Relaxed structures from a DFT study of SiF4 adsorbed on dried amorphous SiO2, with strained, exposed Si and 1.4 free OH per nm²

They can include metastable forms and reference structures, such as a clean host or a free molecule. Learned potentials proposed many of the starting structures, and made any amorphous part.

A slab (F4H8O58Si30), relaxed in r2SCAN+rVV10 with the first 34 atoms held:
100
Lattice="12.0481 0 0 -0.1842 12.0409 0 0 0 27" pbc="T T F"
H 6.495 8.504 5
H 1.397 2.37 5.221
H 5.891 4.253 5.189
H 11.44 11.547 5.236
O 0.269 11.591 5.618
O 0.771 2.226 5.933
O 8.161 3.645 6.092
H 10.633 4.226 6.212
Si 6.606 3.958 6.436
Si 6.571 8.685 6.449
Si 0.771 0.764 6.654
O 7.192 10.182 6.744
H 2.94 4.14 6.884
Si 9.444 3.98 7.027
O 5.941 2.668 7.147
O 7.549 7.546 7.092
O 5.076 8.57 7.086
O 2.237 0.405 7.21
O 6.488 5.182 7.481
O 9.145 0.083 7.704
O 11.695 0.874 7.784
O 9.067 5.368 7.81
O 3.884 10.753 7.875
O 9.703 2.679 7.951
Si 7.654 6.183 7.968
Si 7.948 10.878 8
Si 3.326 0.06 8.346
Si 10.2 1.178 8.301
Si 4.285 9.267 8.312
O 8.806 9.659 8.647
O 2.967 8.441 8.835
O 6.863 11.426 9.101
O 5.329 9.28 9.562
O 2.308 11.819 9.685
Si 2.981 4.295 8.354
O 3.069 5.887 8.523
Si 5.34 2.505 8.632
O 4.483 1.142 8.651
O 4.337 3.699 9.005
O 1.748 3.641 9.203
O 6.594 2.635 9.641
O 7.39 6.399 9.553
Si 2.861 7.042 9.605
O 10.462 1.082 9.871
O 1.404 6.799 10.277
Si 9.11 9.521 10.277
O 9.165 3.25 10.532
O 4.093 7.123 10.669
O 10.527 10.16 10.717
Si 7.072 11.619 10.682
Si 7.735 2.515 10.752
Si 1.372 3.325 10.762
O 9.014 7.988 10.773
O 8.117 0.936 10.866
Si 10.456 2.309 10.918
O 11.811 3.168 10.872
Si 7.738 7.007 11.014
Si 5.048 8.421 10.955
O 7.955 10.334 11.084
Si 2.027 0.295 11.159
O 2.092 1.935 11.228
O 6.449 7.862 11.526
O 0.31 11.916 11.479
O 5.792 11.916 11.641
O 1.788 4.63 11.675
Si 1.205 6.167 11.762
O 4.309 9.385 12.013
Si 11.334 10.766 11.995
O 8.059 5.885 12.144
O 7.21 2.976 12.182
O 10.207 1.63 12.342
O 11.74 6.108 12.347
O 2.816 11.634 12.253
O 0.218 9.567 12.562
O 1.935 7.309 12.689
Si 3.602 10.434 13.023
O 10.261 11.363 13.111
Si 9.329 0.54 13.223
Si 6.253 0.071 13.275
O 7.693 11.716 13.315
Si 1.188 8.582 13.416
Si 7.511 2.646 13.744
Si 8.276 5.677 13.755
F 9.034 8.898 13.798
Si 11.417 6.336 13.949
O 2.463 9.556 13.868
O 4.842 11.174 13.86
O 6.239 1.573 13.975
O 9.818 6.062 14.117
O 8.802 1.758 14.24
O 7.788 4.176 14.274
O 0.07 7.785 14.359
H 6.448 6.694 14.597
O 7.404 6.762 14.594
O 0.157 5.261 14.872
H 11.795 4.405 15.009
Si 8.543 9.292 15.229
F 6.99 9.447 15.282
F 9.156 10.686 15.615
F 9.066 8.28 16.294

A slab (F4H8O58Si30), relaxed in r2SCAN+rVV10 with the first 34 atoms held:
100
Lattice="12.0481 0 0 -0.1842 12.0409 0 0 0 27" pbc="T T F"
H 6.495 8.504 5
H 1.397 2.37 5.221
H 5.891 4.253 5.189
H 11.44 11.547 5.236
O 0.269 11.591 5.618
O 0.771 2.226 5.933
O 8.161 3.645 6.092
H 10.633 4.226 6.212
Si 6.606 3.958 6.436
Si 6.571 8.685 6.449
Si 0.771 0.764 6.654
O 7.192 10.182 6.744
H 2.94 4.14 6.884
Si 9.444 3.98 7.027
O 5.941 2.668 7.147
O 7.549 7.546 7.092
O 5.076 8.57 7.086
O 2.237 0.405 7.21
O 6.488 5.182 7.481
O 9.145 0.083 7.704
O 11.695 0.874 7.784
O 9.067 5.368 7.81
O 3.884 10.753 7.875
O 9.703 2.679 7.951
Si 7.654 6.183 7.968
Si 7.948 10.878 8
Si 3.326 0.06 8.346
Si 10.2 1.178 8.301
Si 4.285 9.267 8.312
O 8.806 9.659 8.647
O 2.967 8.441 8.835
O 6.863 11.426 9.101
O 5.329 9.28 9.562
O 2.308 11.819 9.685
Si 3.069 4.285 8.36
O 3.147 5.878 8.518
O 4.479 1.135 8.641
Si 5.38 2.456 8.632
O 4.434 3.691 9.03
O 1.841 3.621 9.2
O 7.361 6.405 9.543
O 6.701 2.367 9.572
Si 2.869 7.029 9.591
O 10.383 1.059 9.877
O 1.398 6.753 10.218
Si 9.116 9.486 10.255
O 9.148 3.2 10.6
O 10.563 10.091 10.603
O 11.815 3.179 10.723
Si 1.382 3.32 10.735
O 4.085 7.116 10.67
Si 7.05 11.566 10.706
Si 7.722 2.48 10.792
O 8.997 7.965 10.775
Si 10.494 2.296 10.924
Si 7.699 7.007 11.007
Si 5.022 8.423 10.958
Si 1.987 0.283 11.149
O 7.973 10.311 11.077
O 8.152 0.875 11.184
O 2.055 1.921 11.237
O 0.266 11.894 11.419
O 6.435 7.894 11.52
O 5.742 11.868 11.609
O 1.748 4.621 11.668
Si 1.152 6.156 11.715
Si 11.266 10.755 11.915
O 4.245 9.377 11.994
O 6.975 3.077 12.054
O 8.002 5.881 12.121
O 11.675 6.092 12.277
O 2.748 11.616 12.257
O 10.371 1.621 12.353
O 1.853 7.323 12.627
O 0.122 9.584 12.579
Si 9.164 0.565 12.936
O 10.046 11.314 12.871
Si 3.522 10.404 13.017
Si 6.164 0.04 13.27
Si 1.1 8.57 13.389
O 7.572 11.654 13.395
Si 7.306 2.705 13.612
Si 8.164 5.687 13.743
O 6.082 1.588 13.86
O 8.635 1.833 13.895
Si 11.338 6.298 13.883
O 2.382 9.529 13.852
O 4.759 11.141 13.852
O 9.735 6.057 14.067
O 7.623 4.193 14.213
O -0.007 7.741 14.314
O 7.216 6.689 14.577
H 7.493 7.605 14.658
O 0.076 5.204 14.786
H 11.737 4.331 14.87
F 8.283 9.361 15.017
F 9.36 11.615 15.665
Si 8.27 10.558 16.03
F 6.854 11.209 16.104
F 8.614 9.98 17.438

A slab (F4H8O58Si30), relaxed in r2SCAN+rVV10 with the first 34 atoms held:
100
Lattice="12.0481 0 0 -0.1842 12.0409 0 0 0 27" pbc="T T F"
H 6.495 8.504 5
H 1.397 2.37 5.221
H 5.891 4.253 5.189
H 11.44 11.547 5.236
O 0.269 11.591 5.618
O 0.771 2.226 5.933
O 8.161 3.645 6.092
H 10.633 4.226 6.212
Si 6.606 3.958 6.436
Si 6.571 8.685 6.449
Si 0.771 0.764 6.654
O 7.192 10.182 6.744
H 2.94 4.14 6.884
Si 9.444 3.98 7.027
O 5.941 2.668 7.147
O 7.549 7.546 7.092
O 5.076 8.57 7.086
O 2.237 0.405 7.21
O 6.488 5.182 7.481
O 9.145 0.083 7.704
O 11.695 0.874 7.784
O 9.067 5.368 7.81
O 3.884 10.753 7.875
O 9.703 2.679 7.951
Si 7.654 6.183 7.968
Si 7.948 10.878 8
Si 3.326 0.06 8.346
Si 10.2 1.178 8.301
Si 4.285 9.267 8.312
O 8.806 9.659 8.647
O 2.967 8.441 8.835
O 6.863 11.426 9.101
O 5.329 9.28 9.562
O 2.308 11.819 9.685
Si 2.922 4.276 8.376
Si 5.335 2.523 8.634
O 3.014 5.868 8.569
O 4.499 1.138 8.662
O 4.287 3.678 9.008
O 1.686 3.612 9.238
O 7.398 6.446 9.541
O 6.612 2.764 9.607
Si 2.863 7.05 9.635
O 10.43 1.028 9.889
Si 9.229 9.546 10.221
O 1.436 6.82 10.368
O 10.756 10.021 10.434
Si 7.732 2.608 10.745
O 9.239 3.22 10.673
O 4.121 7.138 10.674
Si 7.159 11.657 10.665
O 8.055 1.038 10.814
Si 1.349 3.263 10.81
O 9.05 8.044 10.773
Si 7.757 7.087 10.979
Si 5.059 8.445 10.958
Si 10.428 2.146 11.058
O 11.819 2.966 11.051
O 8.204 10.494 11.069
Si 2.088 0.286 11.174
O 2.161 1.917 11.249
O 6.488 7.956 11.503
O 0.373 11.87 11.464
O 1.755 4.579 11.702
O 5.916 11.833 11.693
Si 1.228 6.128 11.827
Si 11.527 10.549 11.762
O 4.342 9.398 12.035
O 7.155 3.15 12.129
O 8.07 5.981 12.104
O 0.503 9.397 12.244
O 2.891 11.652 12.27
O 11.749 6.118 12.376
O 10.102 1.406 12.481
O 2.026 7.176 12.811
O 10.351 10.899 12.836
Si 3.67 10.457 13.054
Si 6.347 0.114 13.302
Si 9.611 0.098 13.34
Si 1.294 8.537 13.376
O 7.803 11.847 13.465
Si 7.272 2.965 13.716
Si 8.173 5.926 13.732
O 6.221 1.666 13.883
O 2.521 9.556 13.875
O 4.924 11.206 13.887
Si 11.373 6.43 13.955
O 9.76 6.152 14.093
O 7.355 4.543 14.188
O 0.045 7.906 14.274
O 8.579 2.411 14.525
O 7.438 7.159 14.472
H 6.486 7.12 14.573
F 10.102 0.305 14.832
O 0.103 5.437 14.962
H 11.819 4.547 15.109
F 11.002 2.814 15.392
Si 9.483 2.736 15.806
F 9.14 4.149 16.396
F 9.282 1.708 16.96

A slab (H8O58Si29), relaxed in r2SCAN+rVV10 with the first 34 atoms held:
95
Lattice="12.0481 0 0 -0.1842 12.0409 0 0 0 27" pbc="T T F"
H 6.495 8.504 5
H 1.397 2.37 5.221
H 5.891 4.253 5.189
H 11.44 11.547 5.236
O 0.269 11.591 5.618
O 0.771 2.226 5.933
O 8.161 3.645 6.092
H 10.633 4.226 6.212
Si 6.606 3.958 6.436
Si 6.571 8.685 6.449
Si 0.771 0.764 6.654
O 7.192 10.182 6.744
H 2.94 4.14 6.884
Si 9.444 3.98 7.027
O 5.941 2.668 7.147
O 7.549 7.546 7.092
O 5.076 8.57 7.086
O 2.237 0.405 7.21
O 6.488 5.182 7.481
O 9.145 0.083 7.704
O 11.695 0.874 7.784
O 9.067 5.368 7.81
O 3.884 10.753 7.875
O 9.703 2.679 7.951
Si 7.654 6.183 7.968
Si 7.948 10.878 8
Si 3.326 0.06 8.346
Si 10.2 1.178 8.301
Si 4.285 9.267 8.312
O 8.806 9.659 8.647
O 2.967 8.441 8.835
O 6.863 11.426 9.101
O 5.329 9.28 9.562
O 2.308 11.819 9.685
Si 3.056 4.285 8.36
O 3.136 5.879 8.518
O 4.479 1.136 8.641
Si 5.375 2.462 8.632
O 4.421 3.693 9.026
O 1.829 3.62 9.202
O 7.366 6.403 9.545
O 6.685 2.402 9.584
Si 2.869 7.03 9.593
O 10.394 1.056 9.875
O 1.401 6.758 10.228
Si 9.115 9.493 10.258
O 9.153 3.2 10.59
O 10.555 10.104 10.627
O 11.816 3.171 10.748
Si 1.382 3.316 10.741
O 4.089 7.116 10.668
Si 7.049 11.573 10.704
Si 7.725 2.481 10.791
O 9.001 7.969 10.775
Si 10.489 2.289 10.926
Si 7.707 7.006 11.006
Si 5.027 8.422 10.957
O 7.967 10.312 11.077
Si 1.993 0.28 11.153
O 8.143 0.88 11.15
O 2.061 1.919 11.239
O 0.273 11.892 11.437
O 6.44 7.889 11.521
O 5.739 11.871 11.608
O 1.756 4.618 11.669
Si 1.163 6.154 11.723
Si 11.275 10.752 11.938
O 4.258 9.374 12
O 7.017 3.069 12.081
O 8.017 5.886 12.126
O 11.689 6.09 12.289
O 2.76 11.613 12.257
O 10.348 1.608 12.351
O 1.87 7.317 12.636
O 0.137 9.574 12.581
O 10.075 11.309 12.925
Si 9.175 0.545 12.976
Si 3.536 10.405 13.02
Si 6.178 0.042 13.265
Si 1.117 8.566 13.397
O 7.581 11.655 13.374
Si 7.343 2.693 13.637
Si 8.184 5.683 13.745
O 6.106 1.584 13.874
Si 11.354 6.298 13.895
O 2.397 9.529 13.857
O 4.774 11.144 13.856
O 8.662 1.809 13.952
O 9.75 6.064 14.074
O 7.664 4.188 14.228
O 0.014 7.737 14.325
H 7.394 7.618 14.547
O 7.22 6.676 14.58
O 0.086 5.2 14.798
H 11.746 4.327 14.876
